Relaxed surfaces of SbAsO5 (C2)

Miller indices refer to the conventional cell with roughly a = 12.1 Å, b = 4.6 Å, c = 5.2 Å, beta = 103.9°. A slab's termination, or an adsorbate's site, needn't be the most stable one. Unless it was free, the lattice is the bulk crystal's, which may come from another functional.

A (100) slab (4 As, 20 O and 4 Sb atoms), relaxed in r2SCAN+rVV10 with the first 12 atoms held:
28
Lattice="4.6524 0 0 0 5.1399 0 0 0 25.2278" pbc="T T F"
O 0.455 4.592 10.788
O 4.372 1.908 10.862
As 1.179 0.97 11.133
Sb 3.531 3.602 11.278
O 2.595 0.087 11.955
O 1.923 2.498 11.999
O 4.249 3.671 13.229
O 0.269 0.941 13.272
Sb 1.205 2.567 13.95
As 3.505 0.058 14.095
O 2.781 1.576 14.439
O 2.046 4.26 14.366
O 2.599 2.237 7.099
O 2.027 4.975 7.122
Sb 3.445 3.846 7.85
As 1.322 1.281 7.929
O 4.436 0.415 7.967
O 0.434 2.844 8.015
O 1.96 1.213 9.578
O 2.716 3.753 9.588
O 0.39 2.415 15.64
O 4.286 4.956 15.65
O 2.76 3.324 17.213
O 2.11 0.613 17.261
As 3.648 4.888 17.299
Sb 1.119 2.322 17.378
O 4.353 1.194 18.106
O 0.272 3.932 18.129

A (31-1) slab (16 As, 80 O and 16 Sb atoms), relaxed in r2SCAN+rVV10 with the first 38 atoms held:
112
Lattice="7.5294 0 0 -2.2718 13.6782 0 0 0 25.5898" pbc="T T F"
O 5.475 3.515 11.039
O 4.339 10.354 11.039
O 0.122 0.288 11.099
O -1.014 7.128 11.099
O 2.641 4.285 11.351
O 1.505 11.124 11.351
O 4.953 0.851 11.587
O 3.817 7.69 11.587
O 0.04 4.86 12.056
O -1.096 11.699 12.056
O 2.257 1.648 12.304
O 1.121 8.487 12.304
As 6.176 3.919 12.597
As 5.04 10.758 12.597
Sb 6.604 0.54 12.662
O 4.941 5.368 12.706
Sb 5.468 7.379 12.662
O 3.805 12.207 12.706
O 6.991 2.421 12.795
O 5.855 9.26 12.795
O 2.183 6.318 13.166
O 1.047 13.157 13.166
O 4.179 2.946 13.286
Sb 3.107 4.626 13.348
O 3.044 9.785 13.286
Sb 1.971 11.465 13.348
As 3.519 1.209 13.382
As 2.383 8.048 13.382
O 0.519 0.079 13.867
O 1.559 3.692 13.926
O -0.617 6.919 13.867
O 0.423 10.531 13.926
O 5.214 0.85 14.178
O 4.078 7.689 14.178
O 6.391 4.254 14.415
O 5.255 11.093 14.415
O 2.613 1.424 14.883
O 1.478 8.263 14.883
O 7.111 2.458 7.033
O 5.757 6.487 7.101
O -1.528 9.33 7.084
O 4.43 13.326 7.209
O 3.345 0.883 7.255
Sb 6.692 4.567 7.538
Sb 5.476 11.354 7.56
O 3.956 0.024 7.859
As 7.067 1.088 7.986
As 5.98 7.901 7.968
O 4.975 3.874 8.129
O 3.78 10.629 8.155
O 2.722 6.192 8.416
O 1.101 0.88 8.644
O 0.001 7.739 8.644
O 2.413 4.856 8.846
O 4.635 8.178 9.028
O 1.057 11.092 9.026
O 5.868 1.469 9.183
O -0.273 5.096 9.36
O -1.413 11.873 9.366
O 3.458 2.053 9.763
Sb 4.086 4.005 9.819
O 2.318 8.686 9.759
Sb 2.85 10.776 9.817
O 3.228 12.699 9.809
As 4.576 0.458 9.923
As 3.474 7.16 9.897
O 0.83 3.015 10.111
O 4.569 5.84 10.098
O 0.623 13.419 10.295
O -0.571 9.653 10.394
As -0.133 11.309 10.407
Sb 1.646 1.294 10.509
As 0.956 4.717 10.54
Sb 0.511 8.074 10.522
O 1.602 6.418 10.626
O 3.845 5.006 15.144
O 2.673 11.871 15.127
As 1.211 0.456 15.464
Sb 0.483 3.954 15.532
As -0.034 7.276 15.509
Sb -0.617 10.796 15.492
O -0.156 12.654 15.546
O -0.042 1.943 15.62
O 0.875 5.82 15.639
O -1.14 8.862 15.561
O 4.575 2.693 16.048
O 3.574 9.68 15.973
As 4.033 11.387 16.104
O 4.595 13.211 16.126
Sb 5.69 1.111 16.247
As 4.982 4.353 16.236
O 5.859 6.587 16.213
Sb 4.601 8.062 16.206
O 2.967 7.016 16.326
O 4.104 0.032 16.665
O 0.866 10.398 16.686
O 6.566 4.157 16.903
O 5.575 11.029 16.897
O 1.789 3.736 16.983
O 1.495 0.765 17.191
O 0.414 7.786 17.208
O 4.203 4.843 17.716
O 3.214 11.566 17.715
Sb 2.201 7.739 17.936
As 1.664 10.935 18.052
O 5.488 1.193 18.167
O 4.138 8.176 18.157
Sb 3.139 0.527 18.296
As 2.592 4.404 18.396
O 2.033 6.061 18.872
O 1.821 9.473 18.944
O 0.856 12.164 18.864

A (31-1) slab (16 As, 80 O and 16 Sb atoms), relaxed in r2SCAN+rVV10 with the first 38 atoms held:
112
Lattice="7.5294 0 0 -2.2718 13.6782 0 0 0 25.5898" pbc="T T F"
O 5.475 3.515 11.039
O 4.339 10.354 11.039
O 0.122 0.288 11.099
O -1.014 7.128 11.099
O 2.641 4.285 11.351
O 1.505 11.124 11.351
O 4.953 0.851 11.587
O 3.817 7.69 11.587
O 0.04 4.86 12.056
O -1.096 11.699 12.056
O 2.257 1.648 12.304
O 1.121 8.487 12.304
As 6.176 3.919 12.597
As 5.04 10.758 12.597
Sb 6.604 0.54 12.662
O 4.941 5.368 12.706
Sb 5.468 7.379 12.662
O 3.805 12.207 12.706
O 6.991 2.421 12.795
O 5.855 9.26 12.795
O 2.183 6.318 13.166
O 1.047 13.157 13.166
O 4.179 2.946 13.286
Sb 3.107 4.626 13.348
O 3.044 9.785 13.286
Sb 1.971 11.465 13.348
As 3.519 1.209 13.382
As 2.383 8.048 13.382
O 0.519 0.079 13.867
O 1.559 3.692 13.926
O -0.617 6.919 13.867
O 0.423 10.531 13.926
O 5.214 0.85 14.178
O 4.078 7.689 14.178
O 6.391 4.254 14.415
O 5.255 11.093 14.415
O 2.613 1.424 14.883
O 1.478 8.263 14.883
O -0.407 2.467 7.041
O 5.739 6.487 7.113
O -1.516 9.33 7.093
O 3.389 0.894 7.155
O 4.41 13.336 7.208
Sb 6.698 4.575 7.534
Sb 5.486 11.356 7.549
O 3.969 0.029 7.775
As 7.062 1.09 7.983
As 5.981 7.902 7.971
O 4.98 3.88 8.124
O 3.788 10.634 8.155
O 2.722 6.193 8.415
O 1.091 0.876 8.647
O 0.003 7.728 8.645
O 2.416 4.858 8.844
O 4.636 8.183 9.031
O 1.057 11.086 9.026
O 5.848 1.474 9.173
O -0.272 5.093 9.362
O -1.41 11.868 9.366
O 3.457 2.057 9.748
Sb 4.091 4.008 9.814
O 2.318 8.685 9.758
Sb 2.852 10.776 9.812
O 3.218 12.707 9.793
As 4.574 0.465 9.933
As 3.476 7.163 9.896
O 0.827 3.014 10.113
O 4.571 5.843 10.098
O 0.636 13.431 10.278
O -0.574 9.642 10.394
As -0.137 11.295 10.405
Sb 1.646 1.295 10.505
As 0.958 4.716 10.541
Sb 0.514 8.067 10.522
O 1.604 6.416 10.627
O 3.846 5.007 15.144
O 2.674 11.869 15.126
As 1.212 0.456 15.465
Sb 0.481 3.953 15.531
As -0.035 7.275 15.509
Sb -0.617 10.796 15.492
O -0.16 12.654 15.545
O -0.043 1.943 15.622
O 0.874 5.82 15.64
O -1.139 8.862 15.559
O 4.573 2.691 16.046
O 3.573 9.68 15.975
As 4.034 11.388 16.103
O 4.597 13.21 16.128
As 4.98 4.348 16.237
O 5.859 6.589 16.213
Sb 4.602 8.063 16.205
Sb 5.689 1.108 16.257
O 2.966 7.017 16.326
O 4.104 0.029 16.651
O 0.866 10.399 16.688
O 6.564 4.158 16.903
O 5.575 11.025 16.897
O 1.789 3.738 16.982
O 1.499 0.766 17.191
O 0.414 7.787 17.208
O 4.202 4.842 17.717
O 3.216 11.567 17.715
Sb 2.201 7.742 17.936
As 1.666 10.938 18.052
O 5.493 1.211 18.175
O 4.139 8.173 18.157
Sb 3.156 0.531 18.286
As 2.589 4.407 18.395
O 2.032 6.063 18.871
O 1.823 9.475 18.944
O 0.861 12.169 18.865

A (20-1) slab (6 As, 30 O and 6 Sb atoms), relaxed in r2SCAN+rVV10 with the first 26 atoms held:
42
Lattice="4.6524 0 0 2.3262 7.161 0 0 0 29.5952" pbc="T T F"
O 1.923 0.354 11.412
O 4.372 1.631 11.51
O 1.968 3.103 11.588
O 4.372 4.574 11.665
O 1.923 5.852 11.763
As 5.831 4.311 12.605
Sb 3.531 0.385 12.731
O 5.107 3.219 13.715
O 0.455 0.28 13.831
O 2.72 1.75 13.773
O 2.595 4.546 13.789
O 4.921 6.115 13.756
Sb 3.531 3.114 14.815
As 3.505 6.35 14.94
O 4.249 4.809 15.783
O 2.046 6.086 15.88
O 1.968 0.397 15.958
O 4.372 1.869 16.036
O 1.923 3.146 16.133
As 1.179 1.605 16.975
Sb 5.857 4.841 17.101
O 0.455 0.514 18.085
O 4.921 3.409 18.127
O 5.047 6.205 18.143
O 2.595 1.84 18.159
O 2.781 4.736 18.201
O 3.353 3.001 6.617
Sb 3.406 3.029 8.405
O 2.914 4.765 9.126
O 5.12 2.992 9.302
O 0.518 0.257 9.504
O 2.607 1.69 9.479
As 1.105 1.79 10.435
Sb 3.47 5.904 10.527
Sb 3.489 0.453 19.244
As 3.636 3.638 19.246
O 3.858 2.23 20.19
O 1.945 0.401 20.445
O 4.126 4.72 20.471
O 6.602 6.366 20.519
As 3.517 6.245 21.23
O 3.617 6.093 22.809

A (100) slab (6 As, 30 O and 6 Sb atoms), relaxed in r2SCAN+rVV10 with the first 18 atoms held:
42
Lattice="4.6524 0 0 0 5.1399 0 0 0 31.3164" pbc="T T F"
O 2.595 0.087 11.955
O 1.923 2.498 11.999
O 4.249 3.671 13.229
O 0.269 0.941 13.272
Sb 1.205 2.567 13.95
As 3.505 0.058 14.095
O 2.781 1.576 14.439
O 2.046 4.26 14.366
O 0.394 2.399 15.658
O 4.295 4.969 15.658
O 2.781 3.222 16.877
O 2.046 0.538 16.951
As 3.505 4.74 17.221
Sb 1.205 2.231 17.367
O 0.269 3.857 18.044
O 4.249 1.127 18.088
O 1.923 2.301 19.317
O 2.595 4.711 19.361
O 2.612 2.241 7.096
O 2.041 4.975 7.119
As 1.333 1.283 7.918
Sb 3.456 3.848 7.858
O 4.448 0.418 7.958
O 0.447 2.847 8.006
O 1.979 1.212 9.566
O 2.723 3.751 9.596
O 0.441 4.608 10.747
O 4.392 1.924 10.824
As 1.188 0.974 11.11
Sb 3.54 3.601 11.291
Sb 3.54 1.198 20.026
As 1.188 3.824 20.206
O 4.392 2.874 20.492
O 0.441 0.19 20.57
O 2.723 1.047 21.72
O 1.979 3.586 21.75
O 0.447 1.951 23.31
As 1.333 3.515 23.399
O 4.448 4.38 23.359
Sb 3.456 0.95 23.459
O 2.612 2.557 24.221
O 2.041 4.963 24.197
